Relaxed surfaces of Ru2TaSi (Fm-3m)

Miller indices refer to the conventional cell with roughly a = 6.1 Å. A slab's termination, or an adsorbate's site, needn't be the most stable one. Unless it was free, the lattice is the bulk crystal's, which may come from another functional.

A (211) slab (20 Ru, 10 Si and 10 Ta atoms, net moment 2 μB), relaxed in r2SCAN with the first 16 atoms held:
40
Lattice="4.3796 0 0 0 10.5773 0 0 0 25.9476" pbc="T T F"
Ru 2.19 2.493 11.133
Si 2.19 5.137 11.133
Ru 2.19 7.781 11.133
Ta 2.19 10.426 11.133
Ru 0 0.679 12.36
Ta 0 3.324 12.36
Ru 0 5.968 12.36
Si 0 8.612 12.36
Si 2.19 1.51 13.588
Ru 2.19 4.155 13.588
Ta 2.19 6.799 13.588
Ru 2.19 9.443 13.588
Ru 0 2.341 14.815
Si 0 4.985 14.815
Ru 0 7.63 14.815
Ta 0 10.274 14.815
Ta 0 10.297 7.509
Si 0 4.979 7.632
Ru 0 7.724 7.647
Ru 0 2.432 7.65
Si 2.19 8.563 8.367
Ta 2.19 3.313 8.479
Ru 2.19 0.517 8.679
Ru 2.19 5.832 8.796
Si 0 1.59 9.838
Ta 0 6.873 9.848
Ru 0 4.199 10.009
Ru 0 9.529 9.958
Ru 2.19 5.923 15.938
Ru 2.19 0.594 15.989
Ta 2.19 3.249 16.1
Si 2.19 8.533 16.109
Ru 0 4.291 17.152
Ru 0 9.606 17.269
Ta 0 6.809 17.469
Si 0 1.56 17.581
Ru 2.19 2.398 18.3
Si 2.19 5.144 18.315
Ru 2.19 7.691 18.297
Ta 2.19 10.403 18.439
